Relaxed structures: Fm-3m LaBi(100) on Pnma NiSi(001)

3 cells of LaBi(100) on 4 of NiSi(001), with [001] along [010]; the film is strained by +2.7% and +0.4% in the plane and −0.2% along its normal. The learned potential PET-MAD placed the film on the substrate, for up to three pairs of terminations. DFT then relaxed up to 6 Å on each side of the interface, with the rest of the substrate held and the rest of the film rigid, and the same atoms of each slab alone.

The interface (12 Bi, 12 La, 40 Ni and 40 Si atoms), relaxed in r2SCAN+rVV10:
104
Lattice="-6.657 0 0 -3.3285 -10.218 0 0 0 38.4" pbc="T T F"
Si -7.488 -9.282 6.824
Si -4.159 -9.282 6.824
Si -7.488 -4.173 6.824
Si -4.159 -4.173 6.824
Ni -9.154 -7.796 7.241
Ni -5.825 -7.796 7.241
Ni -5.825 -2.687 7.241
Ni -2.497 -2.687 7.241
Ni -5.824 -5.196 7.903
Ni -2.496 -5.196 7.903
Ni -5.824 -0.087 7.903
Ni -2.496 -0.087 7.903
Si -7.489 -6.755 8.378
Si -4.161 -6.755 8.378
Si -4.161 -1.646 8.378
Si -0.832 -1.646 8.378
Si -9.153 -8.606 9.396
Si -5.825 -8.606 9.396
Si -5.825 -3.497 9.396
Si -2.496 -3.497 9.396
Ni -7.49 -10.194 9.951
Ni -4.161 -10.194 9.951
Ni -7.489 -5.085 9.951
Ni -4.161 -5.085 9.951
Ni -7.489 -7.619 10.611
Ni -4.161 -7.619 10.611
Ni -4.161 -2.51 10.611
Ni -0.832 -2.51 10.611
Si -5.824 -6.025 11.208
Si -2.496 -6.025 11.208
Si -5.824 -0.916 11.208
Si -2.496 -0.916 11.208
Si -7.489 -9.304 12.123
Si -4.161 -9.304 12.123
Si -7.489 -4.195 12.123
Si -4.161 -4.195 12.123
Ni -9.153 -7.705 12.711
Ni -5.825 -7.705 12.711
Ni -5.825 -2.595 12.711
Ni -2.496 -2.595 12.711
Ni -5.825 -5.15 13.394
Ni -2.496 -5.15 13.394
Ni -5.825 -0.041 13.394
Ni -2.496 -0.041 13.394
Si -7.489 -6.749 13.982
Si -4.161 -6.749 13.982
Si -4.161 -1.64 13.982
Si -0.832 -1.64 13.982
Si -9.138 -8.591 14.938
Si -5.864 -8.572 14.9
Si -5.829 -3.459 14.911
Si -2.503 -3.483 14.896
Ni -7.467 -10.181 15.541
Ni -4.219 -10.195 15.455
Ni -7.463 -5.071 15.495
Ni -4.188 -5.075 15.527
Ni -4.192 -7.625 16.111
Ni -0.863 -2.509 16.145
Ni -4.142 -2.536 16.154
Ni -7.476 -7.66 16.294
Si -2.496 -6.07 16.706
Si -5.828 -0.957 16.701
Si -5.827 -6.045 16.82
Si -2.536 -0.939 16.84
Si -4.189 -9.377 17.562
Si -7.475 -4.062 17.715
Si -4.182 -4.294 17.783
Si -7.497 -9.275 18.036
Ni -2.798 -7.735 18.246
Ni -5.638 -2.62 18.247
Ni -5.511 -7.706 18.376
Ni -2.73 -2.626 18.352
Si -7.512 -6.878 18.788
Ni -2.365 -5.187 18.834
Ni -6.061 -0.19 18.854
Ni -2.247 -0.124 19.038
Ni -5.991 -5.152 19.051
Si -0.837 -1.96 19.365
Si -4.207 -1.228 19.515
Si -4.097 -6.372 19.595
La -3.23 -3.624 21.397
Bi -6.526 -3.704 21.488
La -6.506 -7.035 21.675
La -6.386 -0.148 21.705
Bi -3.004 -0.142 21.762
Bi -3.22 -7.038 21.988
Bi -3.238 -3.618 24.938
Bi -6.607 -7.038 25.029
La -6.572 -3.645 24.955
Bi -6.543 -0.258 25.017
La -3.219 -0.262 25.022
La -3.273 -6.999 25.102
La -6.579 -7.047 28.346
Bi -3.251 -7.048 28.273
Bi -6.58 -3.643 28.273
La -3.25 -3.641 28.346
La -6.579 -0.235 28.346
Bi -3.251 -0.236 28.273
La -3.251 -7.045 31.468
La -6.58 -3.639 31.468
La -3.251 -0.233 31.468
Bi -6.577 -7.044 31.621
Bi -3.248 -3.638 31.621
Bi -6.577 -0.232 31.621

The strained slab of Fm-3m LaBi(100) alone (12 Bi and 12 La atoms), relaxed in r2SCAN+rVV10:
24
Lattice="-6.657 0 0 -3.3285 -10.218 0 0 0 23.04" pbc="T T F"
Bi -3.301 -7.044 6.53
Bi -6.63 -3.638 6.53
Bi -3.301 -0.232 6.53
La -6.63 -7.044 6.692
La -3.301 -3.638 6.692
La -6.63 -0.232 6.692
Bi -6.629 -7.048 9.916
La -3.301 -7.048 9.851
La -6.629 -3.642 9.851
Bi -3.301 -3.642 9.916
Bi -6.629 -0.236 9.916
La -3.301 -0.236 9.851
Bi -3.301 -7.056 13.149
Bi -6.629 -3.65 13.149
Bi -3.301 -0.244 13.149
La -6.628 -7.054 13.222
La -3.299 -3.648 13.222
La -6.628 -0.242 13.222
La -3.301 -7.052 16.344
La -6.629 -3.646 16.344
La -3.301 -0.24 16.344
Bi -6.626 -7.051 16.497
Bi -3.298 -3.645 16.497
Bi -6.626 -0.239 16.497
